Relaxed structures from a DFT study of a Si vacancy near the interface of pseudomorphic Si0.75Ge0.25 on Si(001)

They can include metastable forms and reference structures, such as a clean host or a free molecule. Learned potentials proposed many of the starting structures, and made any amorphous part.

A periodic cell (Ge60Si419, charge +1, net moment 1 μB), relaxed in HSE06:
479
Lattice="12.174 12.174 0 -12.174 12.174 0 0 0 32.9198" pbc="T T T"
Si -0.612 1.855 0.691
Ge -1.832 5.475 0.712
Si 1.829 6.684 0.706
Si -6.705 7.928 0.705
Si 5.468 7.926 0.703
Ge -3.054 9.136 0.712
Ge 9.118 9.135 0.71
Ge 0.629 10.307 0.688
Si -7.904 11.567 0.714
Si 4.269 11.565 0.713
Si -4.26 12.774 0.684
Si 7.912 12.772 0.683
Si -0.611 14.029 0.69
Si -9.137 15.206 0.71
Si 3.037 15.205 0.708
Si -5.496 16.463 0.686
Si 6.678 16.462 0.686
Ge -1.831 17.648 0.711
Si 1.83 18.858 0.706
Ge 0.629 22.482 0.688
Ge 0.014 0.027 2.086
Si -1.205 3.634 2.106
Si 2.406 4.852 2.06
Si -6.068 6.112 2.052
Si 6.107 6.112 2.052
Si -2.422 7.311 2.12
Si 1.232 8.479 2.108
Si -7.316 9.742 2.087
Si 4.857 9.739 2.086
Si -3.703 10.982 2.087
Si 8.47 10.98 2.086
Ge 0.014 12.201 2.087
Si -8.513 13.392 2.08
Si 3.66 13.39 2.079
Ge -4.863 14.62 2.082
Ge 7.309 14.618 2.081
Si -1.204 15.807 2.105
Si 2.405 17.024 2.058
Si -2.422 19.485 2.118
Si 1.232 20.653 2.107
Ge 4.25 5.501 3.439
Si -4.264 6.715 3.436
Ge 4.248 17.674 3.437
Si -4.263 18.888 3.436
Si -3.011 3.033 3.478
Si 0.602 4.28 3.461
Si -0.592 7.897 3.477
Si -9.134 9.141 3.466
Si 3.041 9.14 3.467
Si -5.504 10.361 3.464
Si 6.669 10.356 3.462
Ge -1.869 11.574 3.499
Ge 10.304 11.573 3.497
Si -10.308 12.789 3.467
Si 1.866 12.788 3.47
Si -6.703 13.976 3.464
Si 5.468 13.973 3.463
Si -3.009 15.207 3.479
Si 0.603 16.452 3.461
Si -0.592 20.071 3.476
Si 3.614 7.325 4.844
Si -4.879 8.522 4.789
Si 7.296 8.52 4.79
Si -1.198 9.714 4.829
Si -9.704 10.981 4.824
Si 2.471 10.979 4.827
Si -6.081 12.187 4.846
Si 6.089 12.181 4.841
Si 3.609 19.498 4.84
Si -1.199 21.887 4.828
Ge 1.211 2.44 4.871
Ge -3.643 4.884 4.856
Si 0.005 6.083 4.86
Si -2.452 13.426 4.901
Si 9.72 13.424 4.897
Ge 1.211 14.614 4.875
Ge -7.301 15.807 4.882
Ge 4.867 15.804 4.88
Ge -3.639 17.059 4.857
Si 0.004 18.256 4.857
Si 1.824 6.689 6.227
Ge -6.695 7.89 6.205
Ge 5.483 7.89 6.212
Ge -3.039 9.087 6.204
Ge 0.622 10.376 6.226
Si -7.911 11.627 6.203
Si 4.265 11.622 6.207
Si -4.284 12.832 6.237
Si 7.886 12.822 6.226
Si 1.821 18.862 6.226
Ge -3.037 21.259 6.205
Ge 0.621 22.55 6.224
Si -0.64 1.834 6.274
Si 3.032 3.058 6.288
Si -1.792 5.472 6.257
Si -0.64 14.009 6.28
Si 3.031 15.229 6.295
Si -5.463 16.437 6.272
Si 6.705 16.433 6.269
Si -1.789 17.646 6.258
Si 0.001 0.038 7.646
Si -1.215 3.659 7.643
Si 2.433 4.887 7.628
Si -2.454 7.257 7.624
Si 1.212 8.506 7.584
Ge -7.292 9.794 7.6
Ge 4.89 9.794 7.609
Ge -3.63 10.986 7.618
Ge 8.543 10.984 7.617
Si 0.002 12.211 7.649
Si -8.513 13.41 7.623
Si 3.66 13.404 7.629
Si -4.86 14.635 7.64
Si 7.303 14.621 7.625
Si -1.215 15.836 7.649
Si 2.424 17.061 7.63
Si -6.086 18.235 7.638
Si 6.075 18.234 7.63
Si -2.449 19.429 7.625
Si 1.207 20.679 7.584
Si 0.616 4.279 9.003
Si 4.264 5.454 8.996
Si -4.276 6.656 8.979
Ge -0.618 7.927 9.005
Ge 3.009 9.153 9.006
Si -5.463 10.363 9.005
Si 6.722 10.365 9.017
Si -1.796 11.588 9.032
Si 10.38 11.586 9.03
Si -10.338 12.819 8.991
Si 1.836 12.813 8.997
Si -6.695 14.044 8.987
Si 5.482 14.035 8.991
Si -3.039 15.235 9.027
Si 9.125 15.213 8.999
Si 0.611 16.452 9.013
Si 4.254 17.628 8.995
Si -4.262 18.836 8.992
Ge -0.618 20.1 9.011
Ge 3.004 21.326 9.002
Si 1.259 2.468 10.359
Si -3.69 4.852 10.354
Si 0.031 6.088 10.386
Ge 3.666 7.279 10.416
Ge -4.861 8.515 10.386
Ge 7.331 8.515 10.4
Si -1.218 9.774 10.417
Si -9.802 10.998 10.371
Si 2.378 10.996 10.381
Ge -6.048 12.214 10.378
Ge 6.129 12.209 10.395
Si -2.44 13.401 10.376
Si 9.733 13.397 10.371
Si 1.253 14.637 10.364
Si -7.296 15.832 10.393
Si 4.859 15.829 10.383
Si -3.666 17.058 10.397
Si 0.025 18.264 10.4
Ge 3.647 19.454 10.42
Si -1.218 21.949 10.42
Ge -0.582 1.816 11.744
Ge -1.854 5.523 11.73
Si 6.68 16.443 11.746
Si 3.045 3.074 11.763
Si 1.813 6.685 11.797
Si -6.684 7.871 11.804
Si 5.507 7.884 11.807
Si -3.035 9.169 11.784
Si 9.155 9.183 11.812
Si 0.609 10.353 11.778
Ge -7.958 11.591 11.758
Ge 4.224 11.588 11.772
Si -4.22 12.814 11.798
Si 7.969 12.813 11.81
Ge -0.583 13.985 11.755
Si 3.041 15.239 11.765
Si -5.478 16.45 11.768
Ge -1.831 17.748 11.805
Si 1.798 18.857 11.814
Si 0.61 22.533 11.775
Si -2.474 7.347 13.143
Si 1.245 8.534 13.13
Si -8.544 13.427 13.144
Si -4.844 14.642 13.133
Si 7.31 14.645 13.12
Si 1.221 20.719 13.141
Ge -1.22 3.676 13.174
Si 2.458 4.881 13.155
Ge -7.277 9.742 13.184
Ge 4.887 9.723 13.195
Si -3.638 10.98 13.156
Si 8.55 10.983 13.19
Si 0.009 12.145 13.17
Si 3.605 13.425 13.154
Ge -1.216 15.85 13.191
Si 2.444 17.047 13.16
Si 6.096 18.239 13.165
Si -6.058 18.257 13.174
Si -2.423 19.605 13.246
Si -0.006 24.32 13.16
Si -3.104 3.116 14.518
Si 0.651 4.271 14.517
Si 4.277 5.494 14.534
Si -4.268 6.714 14.527
Ge -0.615 7.952 14.513
Si -1.82 11.56 14.527
Si -10.371 12.776 14.509
Si 1.822 12.76 14.527
Ge -6.695 14.019 14.534
Ge 5.473 14.01 14.528
Si 0.644 16.458 14.538
Si 4.267 17.646 14.531
Si 3.024 9.115 14.561
Si -5.431 10.36 14.562
Si 6.741 10.371 14.566
Si 10.374 11.591 14.575
Si -3.081 15.259 14.552
Si -4.246 18.903 14.553
Si 3.015 21.231 14.556
Ge -0.557 20.287 14.694
Si -9.556 10.994 15.762
Ge 1.219 2.434 15.925
Si -3.668 4.907 15.91
Ge 0.029 6.079 15.932
Si 3.681 7.309 15.914
Si -4.854 8.524 15.91
Si 7.362 8.555 15.92
Si -1.227 9.774 15.929
Si 2.426 10.95 15.907
Si -6.085 12.157 15.909
Si 6.076 12.16 15.93
Ge -2.463 13.398 15.914
Ge 9.675 13.449 15.886
Ge 1.221 14.606 15.929
Si -7.3 15.868 15.927
Si 4.87 15.854 15.929
Si -3.657 17.075 15.921
Si 3.672 19.446 15.929
Ge 0.023 18.278 15.955
Si -1.063 22.218 16.203
Si -0.642 1.786 17.28
Si -1.84 5.447 17.288
Si 1.879 6.705 17.309
Si -6.676 7.908 17.27
Si 5.515 7.932 17.275
Si -3.037 9.12 17.283
Si 0.606 10.358 17.281
Si -7.908 11.544 17.315
Si 4.246 11.553 17.276
Si -4.299 12.763 17.319
Si 7.869 12.776 17.306
Si -0.624 14.003 17.325
Si -9.098 15.228 17.295
Si 3.076 15.22 17.308
Si 6.697 16.449 17.28
Si -5.474 16.452 17.285
Si -1.847 17.649 17.309
Si 1.875 18.862 17.326
Si -2.988 21.354 17.317
Si -0.107 24.111 18.368
Si -6.084 6.087 18.649
Si 6.092 6.099 18.645
Si -2.43 7.286 18.643
Si 1.22 8.527 18.644
Si 4.854 9.733 18.642
Si -8.541 13.379 18.636
Si 3.658 13.379 18.649
Si -4.891 14.61 18.647
Si 7.288 14.615 18.645
Si -1.225 3.621 18.652
Si 2.445 4.865 18.659
Si -7.296 9.708 18.653
Si -3.656 10.935 18.656
Si 8.466 10.951 18.671
Si -0.003 12.17 18.658
Si -1.235 15.827 18.668
Si 2.451 17.026 18.678
Si -2.428 19.491 18.652
Si 1.252 20.669 18.667
Si -10.435 12.639 19.84
Si 0.606 4.235 19.993
Si 4.269 5.476 20.012
Si -4.257 6.689 20.007
Si -0.604 7.896 19.999
Si 3.037 9.127 20.01
Si -5.477 10.332 20.016
Si 6.657 10.335 20.026
Si 10.342 11.517 19.952
Si -1.829 11.551 20.012
Si 1.827 12.78 20.01
Si -6.712 13.984 20.009
Si 5.475 13.994 20.014
Si -3.061 15.205 20.017
Si 9.121 15.2 20.004
Si 0.604 16.43 20.015
Si 4.274 17.643 20.021
Si -4.26 18.875 20.009
Si -0.596 20.083 20
Si 3.054 21.286 20.016
Si 1.182 2.34 21.268
Si -9.756 10.941 21.336
Si 9.753 13.363 21.331
Si -3.653 4.857 21.365
Si 0 6.066 21.359
Si 3.647 7.299 21.368
Si -4.869 8.506 21.375
Si 7.293 8.514 21.375
Si -1.218 9.721 21.365
Si 2.434 10.954 21.37
Si -6.092 12.162 21.366
Si 6.078 12.169 21.375
Si -2.442 13.378 21.37
Si 1.214 14.602 21.372
Si -7.313 15.813 21.363
Si 4.871 15.815 21.378
Si -3.661 17.039 21.367
Si 0.004 18.254 21.372
Si 3.659 19.459 21.38
Si -1.222 21.899 21.356
Si -0.61 1.8 22.7
Si -1.826 5.465 22.721
Si 1.821 6.679 22.721
Si -6.692 7.9 22.736
Si 5.47 7.903 22.733
Si -3.042 9.119 22.73
Si 0.606 10.337 22.725
Si -7.93 11.559 22.707
Si 4.254 11.562 22.735
Si -4.266 12.769 22.729
Si 7.925 12.757 22.709
Si -0.614 13.99 22.728
Si -9.164 15.162 22.666
Si 3.039 15.213 22.731
Si -5.486 16.423 22.726
Si 6.7 16.421 22.731
Si -1.831 17.643 22.726
Si 1.825 18.863 22.732
Si -3.047 21.294 22.724
Si 0.602 22.51 22.715
Si 2.417 4.827 24.048
Si -1.215 3.632 24.069
Si -2.434 7.29 24.086
Si 1.214 8.508 24.083
Si -7.316 9.733 24.076
Si 4.865 9.732 24.088
Si -3.655 10.945 24.089
Si 8.523 10.944 24.087
Si -0.004 12.164 24.087
Si -8.532 13.379 24.071
Si 3.647 13.387 24.091
Si -4.873 14.598 24.085
Si 7.317 14.588 24.075
Si -1.22 15.817 24.087
Si 2.432 17.036 24.092
Si -6.096 18.247 24.086
Si 6.09 18.246 24.093
Si -2.439 19.468 24.084
Si 1.212 20.69 24.085
Si -0.004 24.335 24.078
Si 0.604 4.246 25.435
Si 4.243 5.449 25.423
Si -4.258 6.683 25.449
Si -0.611 7.903 25.446
Si 3.038 9.121 25.443
Si -5.488 10.34 25.44
Si 6.693 10.338 25.446
Si -1.83 11.558 25.449
Si 10.348 11.557 25.446
Si -10.354 12.775 25.439
Si 1.82 12.777 25.448
Si -6.705 13.99 25.436
Si 5.484 13.988 25.439
Si -3.048 15.207 25.447
Si 9.136 15.201 25.438
Si 0.604 16.429 25.449
Si 4.26 17.643 25.448
Si -4.266 18.858 25.444
Si -0.614 20.079 25.446
Si 3.038 21.299 25.443
Si 1.215 2.427 26.803
Si -3.651 4.853 26.803
Si -0.002 6.074 26.801
Si 3.643 7.283 26.787
Si -4.873 8.514 26.801
Si 7.303 8.511 26.803
Si -1.22 9.731 26.806
Si 2.432 10.949 26.804
Si -9.742 10.952 26.802
Si -6.095 12.166 26.801
Si 6.084 12.165 26.805
Si -2.437 13.385 26.811
Si 9.74 13.383 26.809
Si 1.215 14.604 26.809
Si -7.311 15.813 26.798
Si 4.873 15.814 26.801
Si -3.658 17.033 26.806
Si -0.004 18.255 26.809
Si 3.65 19.473 26.801
Si -1.22 21.906 26.807
Si -0.608 1.823 28.169
Si -1.828 5.465 28.164
Si 1.824 6.688 28.16
Si -6.698 7.904 28.16
Si 5.471 7.896 28.15
Si -3.048 9.127 28.165
Si 9.126 9.125 28.166
Si 0.608 10.343 28.165
Si -7.919 11.561 28.166
Si 4.256 11.559 28.166
Si -4.27 12.777 28.163
Si 7.908 12.776 28.165
Si -0.61 13.998 28.172
Si -9.133 15.211 28.164
Si 3.047 15.212 28.164
Si -5.488 16.424 28.163
Si 6.694 16.423 28.165
Si -1.832 17.643 28.166
Si 1.825 18.867 28.164
Si 0.609 22.517 28.164
Si -1.218 3.647 29.535
Si 2.435 4.866 29.523
Si 6.075 6.077 29.521
Si -2.442 7.295 29.518
Si 1.22 8.517 29.522
Si -7.303 9.73 29.518
Si 4.868 9.724 29.512
Si -3.656 10.955 29.527
Si 8.519 10.954 29.528
Si -12.17 12.17 29.525
Si 0.003 12.17 29.525
Si -8.524 13.39 29.529
Si 3.651 13.388 29.529
Si -4.879 14.6 29.528
Si 7.298 14.599 29.53
Si -1.22 15.823 29.535
Si 2.438 17.042 29.522
Si 6.079 18.252 29.521
Si -2.443 19.47 29.522
Si 1.221 20.694 29.526
Si 0.615 4.261 30.889
Si 4.253 5.476 30.894
Si -4.273 6.693 30.878
Si -0.612 7.904 30.871
Si -9.121 9.123 30.886
Si 3.052 9.12 30.883
Si -5.485 10.347 30.884
Si 6.686 10.343 30.88
Si -1.825 11.571 30.881
Si 10.349 11.57 30.882
Si -10.347 12.78 30.892
Si 1.827 12.78 30.89
Si -6.703 13.998 30.898
Si 5.473 13.997 30.898
Si -3.053 15.21 30.888
Si 9.123 15.209 30.889
Si 0.616 16.436 30.887
Si 4.256 17.651 30.894
Si -4.275 18.866 30.877
Si -0.612 20.079 30.873
Si -3.68 4.864 32.234
Si 0.019 6.096 32.241
Si -4.9 8.513 32.237
Si 7.272 8.512 32.236
Si -1.222 9.733 32.215
Si -9.698 10.959 32.237
Si 2.475 10.957 32.235
Si -3.681 17.038 32.233
Si 0.02 18.269 32.241
Si -1.222 21.907 32.216
Si 1.22 2.436 32.253
Si 3.649 7.302 32.263
Si -6.088 12.169 32.255
Si 6.084 12.166 32.253
Si -2.432 13.391 32.256
Si 9.742 13.389 32.257
Si 1.22 14.609 32.251
Si -7.319 15.826 32.261
Si 4.856 15.825 32.26
Si 3.651 19.476 32.263

A periodic cell (Ge60Si419), relaxed in HSE06:
479
Lattice="12.174 12.174 0 -12.174 12.174 0 0 0 32.9198" pbc="T T T"
Si -0.612 1.854 0.691
Ge -1.831 5.474 0.713
Si 1.829 6.683 0.706
Si -6.703 7.93 0.704
Si 5.468 7.925 0.704
Ge -3.053 9.137 0.712
Ge 9.118 9.134 0.711
Ge 0.63 10.308 0.688
Si -7.902 11.567 0.713
Si 4.269 11.564 0.714
Si -4.259 12.775 0.684
Si 7.912 12.77 0.685
Si -0.61 14.03 0.69
Si -9.136 15.205 0.709
Si 3.038 15.206 0.709
Si -5.495 16.462 0.687
Si 6.679 16.462 0.687
Ge -1.831 17.649 0.713
Si 1.831 18.859 0.707
Ge 0.63 22.482 0.688
Ge 0.013 0.025 2.088
Si -1.206 3.632 2.107
Si 2.406 4.849 2.061
Si -6.067 6.112 2.054
Si 6.106 6.11 2.055
Si -2.422 7.31 2.122
Si 1.232 8.477 2.11
Si -7.315 9.742 2.09
Si 4.856 9.737 2.088
Si -3.703 10.982 2.089
Si 8.468 10.977 2.09
Ge 0.013 12.201 2.089
Si -8.513 13.39 2.082
Si 3.66 13.389 2.081
Ge -4.864 14.619 2.085
Ge 7.309 14.617 2.083
Si -1.205 15.807 2.108
Si 2.406 17.024 2.061
Si -2.424 19.483 2.122
Si 1.232 20.653 2.11
Ge 4.249 5.495 3.444
Si -4.263 6.712 3.441
Ge 4.25 17.672 3.442
Si -4.264 18.884 3.442
Si -3.011 3.029 3.483
Si 0.603 4.275 3.464
Si -0.592 7.893 3.482
Si -9.133 9.138 3.469
Si 3.041 9.133 3.472
Si 6.667 10.349 3.469
Si -5.503 10.359 3.469
Ge -1.869 11.573 3.504
Ge 10.304 11.568 3.501
Si -10.308 12.784 3.47
Si 1.866 12.786 3.473
Si -6.704 13.972 3.468
Si 5.469 13.969 3.467
Si -3.01 15.206 3.484
Si 0.603 16.452 3.464
Si -0.593 20.069 3.48
Si -4.88 8.519 4.795
Si 7.292 8.512 4.802
Si -1.201 9.71 4.834
Si -9.705 10.976 4.831
Si 2.47 10.974 4.83
Si 6.089 12.175 4.846
Si 3.609 19.496 4.847
Si -1.2 21.882 4.835
Ge 1.212 2.434 4.877
Ge -3.641 4.88 4.863
Si 0.006 6.076 4.864
Si 3.612 7.317 4.851
Si -6.083 12.184 4.854
Si -2.456 13.423 4.907
Si 9.721 13.418 4.903
Ge 1.209 14.611 4.878
Ge -7.303 15.8 4.889
Ge 4.869 15.8 4.886
Ge -3.642 17.055 4.865
Si 0.003 18.253 4.863
Si 1.824 6.677 6.237
Ge -6.696 7.887 6.214
Ge 5.479 7.873 6.227
Ge -3.04 9.083 6.212
Ge 0.621 10.369 6.23
Si -7.913 11.62 6.213
Si 4.264 11.614 6.211
Si -4.287 12.828 6.246
Si 7.888 12.814 6.233
Si 1.819 18.86 6.233
Ge -3.039 21.252 6.214
Ge 0.621 22.544 6.232
Si -0.637 1.823 6.282
Si 3.031 3.046 6.299
Si -1.788 5.462 6.264
Si -0.642 14.007 6.285
Si 3.028 15.227 6.299
Si -5.466 16.427 6.283
Si 6.708 16.427 6.279
Si -1.79 17.643 6.265
Si 2.43 4.871 7.642
Si -2.452 7.248 7.628
Si 1.211 8.497 7.589
Ge -7.297 9.788 7.614
Ge 4.888 9.784 7.616
Ge -3.638 10.98 7.63
Ge 8.545 10.977 7.629
Si -8.517 13.399 7.639
Si 3.657 13.398 7.629
Si 7.309 14.611 7.634
Si 2.421 17.058 7.636
Si 6.074 18.229 7.638
Si -2.452 19.423 7.638
Si 1.205 20.674 7.596
Si 0.003 0.029 7.659
Si -1.208 3.646 7.653
Si -0.002 12.205 7.652
Si -4.866 14.628 7.656
Si -1.217 15.833 7.658
Si -6.097 18.213 7.661
Si 0.62 4.256 9.023
Si 4.255 5.418 9.028
Si -4.272 6.648 8.983
Ge -0.616 7.916 9.011
Ge 3.007 9.138 9.013
Si -5.469 10.358 9.021
Si 6.72 10.355 9.023
Si -1.798 11.583 9.038
Si 10.384 11.573 9.044
Si -10.338 12.802 9.012
Si 1.832 12.806 8.998
Si -6.699 14.028 9.007
Si 5.479 14.029 8.99
Si -3.041 15.232 9.037
Si 9.138 15.194 9.012
Si 0.609 16.452 9.023
Si 4.249 17.629 9.003
Si -4.267 18.825 9.002
Ge -0.62 20.095 9.025
Ge 2.999 21.322 9.019
Si 1.258 2.443 10.392
Si -3.682 4.839 10.353
Si 0.032 6.075 10.393
Ge 3.661 7.261 10.426
Ge -4.862 8.502 10.392
Ge 7.327 8.505 10.409
Si -1.219 9.765 10.419
Si -9.806 10.986 10.402
Si 2.373 10.986 10.381
Ge -6.065 12.201 10.407
Ge 6.123 12.204 10.394
Si -2.443 13.395 10.384
Si 9.747 13.379 10.395
Si 1.25 14.63 10.365
Si -7.323 15.787 10.441
Si 4.857 15.824 10.381
Si -3.672 17.051 10.414
Si 0.025 18.262 10.417
Ge 3.643 19.451 10.437
Si -1.214 21.941 10.442
Ge -1.85 5.507 11.737
Si 6.685 16.432 11.736
Ge -0.567 1.777 11.79
Si 1.812 6.659 11.81
Si -6.681 7.871 11.814
Si 5.501 7.871 11.813
Si -3.033 9.16 11.786
Si 9.148 9.177 11.822
Si 0.608 10.342 11.781
Ge -7.964 11.569 11.8
Ge 4.217 11.581 11.77
Si -4.222 12.805 11.805
Si 7.961 12.805 11.809
Ge -0.585 13.983 11.76
Si -9.146 15.163 11.842
Si 3.039 15.233 11.763
Si -5.487 16.432 11.781
Ge -1.836 17.754 11.822
Si 1.793 18.864 11.838
Si 0.608 22.517 11.813
Si -2.47 7.336 13.144
Si 1.241 8.518 13.132
Si -4.862 14.624 13.148
Si 7.305 14.639 13.115
Si 6.11 18.226 13.15
Ge -1.218 3.66 13.184
Si 2.452 4.847 13.171
Ge -7.286 9.712 13.215
Ge 4.871 9.714 13.191
Si -3.635 10.971 13.16
Si 8.525 10.977 13.191
Si 0.01 12.139 13.171
Si 3.602 13.42 13.151
Ge -1.221 15.849 13.198
Si 2.447 17.039 13.158
Si -6.066 18.243 13.182
Si 1.24 20.72 13.194
Si 0.008 24.285 13.236
Si -8.624 13.316 13.276
Si -2.417 19.617 13.273
Si -3.116 3.12 14.515
Si 0.655 4.22 14.538
Si 4.27 5.476 14.543
Si -4.266 6.712 14.525
Ge -0.613 7.93 14.519
Si -1.817 11.553 14.527
Si 1.82 12.762 14.527
Ge 5.473 13.997 14.524
Si 0.642 16.47 14.538
Si 4.293 17.613 14.508
Si 3.014 9.107 14.563
Si -5.425 10.356 14.56
Si 6.718 10.363 14.561
Si 10.33 11.592 14.579
Ge -6.712 13.986 14.55
Si -3.089 15.252 14.555
Si -4.254 18.899 14.556
Si 3.045 21.243 14.605
Si -10.398 12.545 14.73
Ge -0.565 20.339 14.737
Ge 1.211 2.361 15.942
Si -3.671 4.909 15.908
Ge 0.03 6.048 15.935
Si 3.665 7.297 15.915
Si -4.844 8.524 15.907
Si 7.324 8.549 15.913
Si -1.221 9.764 15.927
Si 2.422 10.95 15.904
Si -6.096 12.131 15.929
Si 6.067 12.153 15.928
Ge -2.464 13.393 15.918
Ge 9.654 13.461 15.885
Ge 1.22 14.615 15.925
Si -7.308 15.847 15.935
Si 4.879 15.84 15.921
Si -3.656 17.074 15.922
Si 3.715 19.41 15.885
Ge 0.037 18.304 15.953
Si -9.827 10.632 16.219
Si -1.135 22.284 16.268
Si -0.676 1.806 17.294
Si -1.848 5.451 17.291
Si 1.871 6.693 17.312
Si -6.665 7.907 17.266
Si 5.491 7.93 17.273
Si -3.031 9.123 17.282
Si 9.123 9.194 17.306
Si 0.606 10.358 17.281
Si -7.912 11.494 17.295
Si 4.236 11.561 17.275
Si -4.303 12.757 17.314
Si 7.852 12.781 17.307
Si -0.624 14.011 17.32
Si -9.108 15.2 17.302
Si 3.076 15.24 17.298
Si -5.477 16.449 17.282
Si 6.697 16.45 17.278
Si -1.839 17.667 17.298
Si 1.92 18.895 17.291
Si 1.416 20.94 18.341
Si -0.21 24.093 18.327
Si -6.075 6.092 18.643
Si 6.102 6.105 18.64
Si -2.429 7.293 18.643
Si 1.215 8.524 18.642
Si 4.837 9.736 18.64
Si -8.545 13.335 18.622
Si 3.655 13.397 18.643
Si -4.894 14.607 18.642
Si 7.283 14.622 18.646
Si -2.405 19.53 18.625
Si -1.24 3.635 18.661
Si 2.449 4.852 18.656
Si -7.227 9.724 18.664
Si -3.633 10.945 18.654
Si 8.429 10.959 18.68
Si 0.005 12.179 18.653
Si -1.233 15.843 18.657
Si 2.458 17.058 18.663
Si -10.474 12.621 19.793
Si -0.485 20.24 19.805
Si 0.604 4.237 19.992
Si 4.275 5.479 20.005
Si -4.254 6.696 20.008
Si -0.605 7.898 20
Si -9.087 9.134 19.959
Si 3.026 9.132 20.009
Si -5.431 10.339 20.029
Si 6.63 10.344 20.03
Si -1.814 11.562 20.01
Si 10.297 11.558 19.959
Si 1.828 12.799 20.004
Si -6.724 13.978 19.996
Si 5.47 14.004 20.013
Si -3.061 15.216 20.005
Si 9.108 15.218 20.012
Si 0.611 16.464 19.993
Si 4.282 17.651 20.013
Si -4.236 18.896 19.992
Si 1.175 2.325 21.244
Si -9.753 10.946 21.299
Si 9.73 13.387 21.343
Si -3.652 17.058 21.349
Si 0.038 18.367 21.254
Si 3.657 19.48 21.344
Si -1.204 21.923 21.3
Si -3.657 4.871 21.37
Si 0.003 6.068 21.358
Si 3.649 7.303 21.362
Si -4.852 8.512 21.381
Si 7.295 8.523 21.364
Si -1.213 9.728 21.364
Si 2.431 10.967 21.366
Si -6.082 12.17 21.361
Si 6.066 12.18 21.378
Si -2.437 13.392 21.362
Si 1.214 14.631 21.358
Si -7.31 15.813 21.352
Si 4.871 15.826 21.375
Si -9.169 15.162 22.647
Si -0.612 1.808 22.692
Si -1.824 5.472 22.721
Si 1.823 6.686 22.717
Si -6.697 7.917 22.715
Si 5.473 7.909 22.724
Si -3.031 9.124 22.735
Si 0.608 10.348 22.723
Si -7.933 11.567 22.685
Si 4.247 11.573 22.736
Si -4.26 12.781 22.723
Si 7.912 12.773 22.714
Si -0.609 14.011 22.715
Si 3.038 15.227 22.724
Si -5.479 16.433 22.711
Si 6.696 16.434 22.731
Si -1.794 17.707 22.651
Si 1.827 18.889 22.697
Si -3.027 21.304 22.687
Si 0.608 22.523 22.686
Si 2.417 4.828 24.038
Si -1.205 15.866 24.04
Si -1.213 3.638 24.066
Si -6.092 6.09 24.081
Si 6.08 6.079 24.076
Si -2.428 7.296 24.088
Si 1.217 8.517 24.079
Si -7.318 9.746 24.061
Si 4.868 9.739 24.081
Si 8.534 10.949 24.066
Si -3.651 10.956 24.084
Si -0.004 12.181 24.079
Si -8.53 13.385 24.056
Si 3.642 13.4 24.088
Si -4.865 14.613 24.075
Si 7.308 14.601 24.079
Si 2.427 17.059 24.069
Si -2.431 19.484 24.058
Si 1.213 20.706 24.063
Si 0 24.34 24.061
Si 0.606 4.252 25.431
Si 4.244 5.452 25.413
Si -4.261 6.693 25.441
Si -0.605 7.911 25.446
Si -9.137 9.136 25.429
Si 3.042 9.127 25.439
Si -5.489 10.349 25.429
Si 6.703 10.344 25.43
Si -1.827 11.571 25.443
Si 10.352 11.564 25.433
Si -10.351 12.782 25.427
Si 1.818 12.788 25.445
Si -6.701 13.999 25.422
Si 5.478 13.999 25.439
Si -3.031 15.239 25.415
Si 9.135 15.209 25.435
Si 0.607 16.447 25.432
Si 4.254 17.658 25.435
Si -4.258 18.867 25.424
Si -0.61 20.091 25.429
Si 1.217 2.431 26.796
Si -3.653 4.862 26.797
Si 0.001 6.08 26.799
Si 3.645 7.287 26.781
Si -4.873 8.524 26.794
Si 7.308 8.517 26.79
Si -1.217 9.742 26.802
Si -9.741 10.96 26.793
Si 2.433 10.957 26.799
Si -6.093 12.176 26.79
Si 6.088 12.169 26.795
Si -2.43 13.409 26.79
Si 9.742 13.387 26.801
Si 1.213 14.619 26.799
Si -7.309 15.818 26.79
Si 4.867 15.828 26.794
Si -3.653 17.045 26.793
Si -0.003 18.268 26.797
Si 3.647 19.484 26.793
Si -1.217 21.913 26.797
Si 5.475 7.899 28.141
Si -4.264 12.791 28.148
Si -0.607 1.827 28.163
Si 3.043 3.041 28.158
Si -1.829 5.471 28.159
Si 1.827 6.692 28.158
Si -6.698 7.911 28.153
Si -3.047 9.135 28.158
Si 9.13 9.131 28.158
Si 0.61 10.349 28.162
Si -7.917 11.568 28.158
Si 4.26 11.564 28.159
Si 7.91 12.78 28.159
Si -0.609 14.01 28.164
Si 3.044 15.221 28.159
Si -5.483 16.431 28.151
Si 6.691 16.431 28.159
Si -1.829 17.652 28.158
Si 1.825 18.875 28.158
Si 0.61 22.523 28.157
Si -1.219 3.651 29.53
Si 2.437 4.869 29.52
Si 6.078 6.081 29.514
Si -2.442 7.301 29.514
Si 1.221 8.522 29.52
Si -7.302 9.737 29.512
Si 4.87 9.727 29.506
Si -3.653 10.967 29.516
Si 8.52 10.957 29.522
Si -12.169 12.174 29.521
Si 0.005 12.179 29.519
Si -8.523 13.394 29.525
Si 3.652 13.394 29.522
Si -4.877 14.608 29.52
Si 7.297 14.604 29.523
Si -1.219 15.832 29.531
Si 2.437 17.05 29.519
Si 6.078 18.259 29.517
Si -2.441 19.476 29.517
Si 1.221 20.701 29.522
Si 0.615 4.263 30.886
Si 4.256 5.478 30.89
Si -4.272 6.697 30.875
Si -0.612 7.907 30.869
Si -9.119 9.127 30.882
Si 3.054 9.123 30.88
Si 6.688 10.345 30.877
Si -5.482 10.354 30.878
Si -1.823 11.576 30.877
Si 10.35 11.572 30.879
Si -10.346 12.783 30.889
Si 1.829 12.784 30.887
Si -6.7 14.002 30.893
Si 5.473 14 30.895
Si -3.052 15.215 30.884
Si 9.122 15.212 30.886
Si 0.616 16.441 30.885
Si 4.256 17.655 30.892
Si -4.274 18.869 30.874
Si -0.611 20.082 30.871
Si -3.681 4.866 32.232
Si 0.019 6.097 32.24
Si -4.899 8.518 32.234
Si 7.272 8.513 32.235
Si -1.221 9.736 32.213
Si -9.698 10.961 32.236
Si 2.475 10.959 32.233
Si 1.221 14.613 32.249
Si -3.681 17.041 32.232
Si 0.02 18.273 32.242
Si -1.222 21.909 32.216
Si 1.219 2.437 32.251
Si 3.649 7.302 32.261
Si -6.087 12.173 32.253
Si 6.084 12.167 32.251
Si -2.432 13.394 32.254
Si 9.74 13.39 32.255
Si -7.318 15.827 32.259
Si 4.856 15.828 32.258
Si 3.651 19.48 32.263
